Relaxed surfaces of Mn3Fe3Si2 (R3m)

Miller indices refer to the conventional cell with roughly a = 4.0 Å, c = 19.5 Å. A slab's termination, or an adsorbate's site, needn't be the most stable one. Unless it was free, the lattice is the bulk crystal's, which may come from another functional.

A (11-20) slab with N added as an adsorbate (24 Fe, 24 Mn, 1 N and 16 Si atoms, net moment 1.8 μB), relaxed in r2SCAN with the first 32 atoms held:
65
Lattice="7.0328 0 0 -2.3443 13.3511 0 0 0 20.3706" pbc="T T F"
Mn 2.351 1.678 5.711
Mn 4.713 3.349 5.729
Mn 4.695 8.353 5.711
Mn 0.024 10.025 5.729
Mn 0.054 0.033 5.768
Mn 2.398 6.709 5.768
Si 0.024 2.534 5.86
Si 2.369 9.209 5.86
Fe 4.707 0.752 5.957
Fe 2.252 4.184 6.011
Fe -0.025 4.957 6.03
Si 4.744 5.858 6.008
Fe 0.019 7.427 5.957
Fe 4.596 10.859 6.011
Fe 2.32 11.633 6.03
Si 0.056 12.534 6.008
Fe 1.216 0.779 7.878
Mn 5.872 1.713 7.929
Si 3.49 2.513 7.853
Fe 5.8 4.25 7.944
Fe 3.469 4.971 7.933
Si 1.191 5.852 7.927
Fe 3.56 7.454 7.878
Mn 1.184 8.388 7.929
Si -1.198 9.188 7.853
Fe 1.111 10.926 7.944
Fe -1.22 11.646 7.933
Si 3.535 12.527 7.927
Mn 3.571 0.058 7.983
Mn 1.112 3.285 7.956
Mn -1.118 6.734 7.983
Mn 3.456 9.96 7.956
Mn 0.07 0.062 9.931
Mn 4.648 3.294 9.913
Fe 2.288 4.255 9.927
Fe -0.045 4.985 9.934
Si 4.698 5.856 9.934
Mn 2.386 6.746 9.893
Mn 4.675 8.389 9.93
Fe 4.578 10.922 9.919
Si -0.012 12.523 9.858
Fe 4.748 0.783 10.021
Mn 2.381 1.699 9.974
Si 0.004 2.529 10.005
Fe 0.029 7.478 9.992
Si 2.291 9.205 10.004
Mn -0.083 9.999 9.966
Fe 2.256 11.667 9.968
Fe 3.495 4.966 11.841
Fe 5.787 4.203 11.857
Si 1.219 5.875 11.863
Fe 3.507 7.448 11.913
Fe 1.022 11.013 11.939
Fe -1.354 11.569 11.863
Si 3.549 12.551 11.891
Fe 1.332 0.692 11.972
Si 3.615 2.57 12.032
Si -1.231 9.192 12.014
Mn 5.982 1.694 12.132
Mn -1.139 6.722 12.089
Mn 3.457 10.038 12.125
Mn 3.767 0.182 12.241
Mn 1.22 3.336 12.167
Mn 1.145 8.417 12.171
N -0.011 12.533 12.673

A (11-20) slab with N added as an adsorbate (24 Fe, 24 Mn, 1 N and 16 Si atoms, net moment 0.5 μB), relaxed in r2SCAN with the first 32 atoms held:
65
Lattice="7.0328 0 0 -2.3443 13.3511 0 0 0 20.3706" pbc="T T F"
Mn 2.351 1.678 5.711
Mn 4.713 3.349 5.729
Mn 4.695 8.353 5.711
Mn 0.024 10.025 5.729
Mn 0.054 0.033 5.768
Mn 2.398 6.709 5.768
Si 0.024 2.534 5.86
Si 2.369 9.209 5.86
Fe 4.707 0.752 5.957
Fe 2.252 4.184 6.011
Fe -0.025 4.957 6.03
Si 4.744 5.858 6.008
Fe 0.019 7.427 5.957
Fe 4.596 10.859 6.011
Fe 2.32 11.633 6.03
Si 0.056 12.534 6.008
Fe 1.216 0.779 7.878
Mn 5.872 1.713 7.929
Si 3.49 2.513 7.853
Fe 5.8 4.25 7.944
Fe 3.469 4.971 7.933
Si 1.191 5.852 7.927
Fe 3.56 7.454 7.878
Mn 1.184 8.388 7.929
Si -1.198 9.188 7.853
Fe 1.111 10.926 7.944
Fe -1.22 11.646 7.933
Si 3.535 12.527 7.927
Mn 3.571 0.058 7.983
Mn 1.112 3.285 7.956
Mn -1.118 6.734 7.983
Mn 3.456 9.96 7.956
Mn 0.061 0.054 9.89
Mn 2.36 1.71 9.938
Mn 4.631 3.283 9.917
Fe 2.283 4.249 9.925
Fe -0.05 4.963 9.916
Mn 2.402 6.751 9.915
Mn -0.05 9.96 9.894
Fe 4.63 10.905 9.946
Fe 2.307 11.641 9.935
Si 0.026 12.524 9.938
Fe 4.736 0.771 9.997
Si -0.023 2.509 10.011
Si 4.717 5.854 9.976
Fe 0.044 7.455 10.008
Mn 4.688 8.387 9.967
Si 2.304 9.207 9.982
Si 1.197 5.792 11.833
Fe 1.102 10.826 11.842
Fe -1.16 11.634 11.845
Si 3.591 12.495 11.85
Fe 1.22 0.739 11.914
Fe 5.787 4.18 11.856
Fe 3.485 4.919 11.853
Si 3.554 2.5 12.013
Fe 3.573 7.348 12.005
Si -1.067 9.224 11.982
Mn 1.209 3.311 12.144
Mn 1.242 13.343 12.108
Mn 5.889 1.658 12.16
Mn -1.076 6.716 12.171
Mn 1.212 8.29 12.171
Mn 3.598 9.982 12.236
N 2.774 8.557 13.071

A (11-20) slab with O added as an adsorbate (24 Fe, 24 Mn, 1 O and 16 Si atoms, net moment 0.3 μB), relaxed in r2SCAN with the first 32 atoms held:
65
Lattice="7.0328 0 0 -2.3443 13.3511 0 0 0 20.3706" pbc="T T F"
Mn 2.351 1.678 5.711
Mn 4.713 3.349 5.729
Mn 4.695 8.353 5.711
Mn 0.024 10.025 5.729
Mn 0.054 0.033 5.768
Mn 2.398 6.709 5.768
Si 0.024 2.534 5.86
Si 2.369 9.209 5.86
Fe 4.707 0.752 5.957
Fe 2.252 4.184 6.011
Fe -0.025 4.957 6.03
Si 4.744 5.858 6.008
Fe 0.019 7.427 5.957
Fe 4.596 10.859 6.011
Fe 2.32 11.633 6.03
Si 0.056 12.534 6.008
Fe 1.216 0.779 7.878
Mn 5.872 1.713 7.929
Si 3.49 2.513 7.853
Fe 5.8 4.25 7.944
Fe 3.469 4.971 7.933
Si 1.191 5.852 7.927
Fe 3.56 7.454 7.878
Mn 1.184 8.388 7.929
Si -1.198 9.188 7.853
Fe 1.111 10.926 7.944
Fe -1.22 11.646 7.933
Si 3.535 12.527 7.927
Mn 3.571 0.058 7.983
Mn 1.112 3.285 7.956
Mn -1.118 6.734 7.983
Mn 3.456 9.96 7.956
Mn 0.06 0.052 9.887
Mn 2.36 1.706 9.938
Mn 4.636 3.285 9.917
Fe 2.287 4.24 9.921
Fe -0.044 4.959 9.918
Mn 2.413 6.739 9.912
Mn -0.047 9.956 9.9
Fe 2.301 11.646 9.938
Si 0.021 12.523 9.939
Fe 4.737 0.773 9.996
Si -0.021 2.505 10.011
Si 4.727 5.852 9.98
Fe 0.05 7.452 10.008
Mn 4.689 8.378 9.969
Si 2.316 9.205 9.979
Fe 4.622 10.907 9.951
Fe 3.49 4.925 11.842
Si 1.209 5.773 11.843
Fe 1.093 10.842 11.843
Fe -1.178 11.635 11.844
Fe 1.214 0.733 11.91
Fe 5.8 4.175 11.86
Si 3.589 12.503 11.852
Si 3.56 2.504 12.007
Si -1.089 9.213 11.977
Mn 3.587 0.001 12.104
Mn 1.213 3.295 12.142
Mn -1.052 6.703 12.148
Fe 3.6 7.368 12.062
Mn 5.887 1.657 12.161
Mn 1.208 8.309 12.17
Mn 3.58 9.995 12.252
O 2.737 8.616 13.229

A (11-20) slab (24 Fe, 24 Mn and 16 Si atoms), relaxed in r2SCAN with the first 32 atoms held:
64
Lattice="7.0328 0 0 -2.3443 13.3511 0 0 0 20.3706" pbc="T T F"
Mn 2.351 1.678 5.711
Mn 4.713 3.349 5.729
Mn 4.695 8.353 5.711
Mn 0.024 10.025 5.729
Mn 0.054 0.033 5.768
Mn 2.398 6.709 5.768
Si 0.024 2.534 5.86
Si 2.369 9.209 5.86
Fe 4.707 0.752 5.957
Fe 2.252 4.184 6.011
Fe -0.025 4.957 6.03
Si 4.744 5.858 6.008
Fe 0.019 7.427 5.957
Fe 4.596 10.859 6.011
Fe 2.32 11.633 6.03
Si 0.056 12.534 6.008
Fe 1.216 0.779 7.878
Mn 5.872 1.713 7.929
Si 3.49 2.513 7.853
Fe 5.8 4.25 7.944
Fe 3.469 4.971 7.933
Si 1.191 5.852 7.927
Fe 3.56 7.454 7.878
Mn 1.184 8.388 7.929
Si -1.198 9.188 7.853
Fe 1.111 10.926 7.944
Fe -1.22 11.646 7.933
Si 3.535 12.527 7.927
Mn 3.571 0.058 7.983
Mn 1.112 3.285 7.956
Mn -1.118 6.734 7.983
Mn 3.456 9.96 7.956
Mn 0.054 0.057 9.887
Mn 2.355 1.713 9.941
Mn 4.63 3.285 9.914
Fe 2.285 4.251 9.928
Fe -0.048 4.97 9.938
Si 4.705 5.852 9.943
Mn 2.399 6.734 9.887
Mn 4.699 8.388 9.941
Mn -0.059 9.96 9.913
Fe 4.628 10.925 9.928
Fe 2.296 11.645 9.937
Si 0.017 12.528 9.942
Fe 4.731 0.779 9.994
Si -0.026 2.512 10.019
Fe 0.043 7.455 9.993
Si 2.318 9.187 10.019
Fe 3.493 4.958 11.845
Fe -1.195 11.636 11.844
Fe 1.19 0.755 11.911
Fe 5.768 4.182 11.86
Si 1.229 5.859 11.861
Fe 3.534 7.429 11.913
Fe 1.08 10.858 11.859
Si 3.571 12.533 11.86
Si 3.541 2.534 12.008
Si -1.149 9.21 12.008
Mn 3.567 0.031 12.104
Mn 1.196 3.349 12.144
Mn -1.12 6.707 12.103
Mn 3.54 10.024 12.146
Mn 5.865 1.677 12.159
Mn 1.176 8.354 12.16
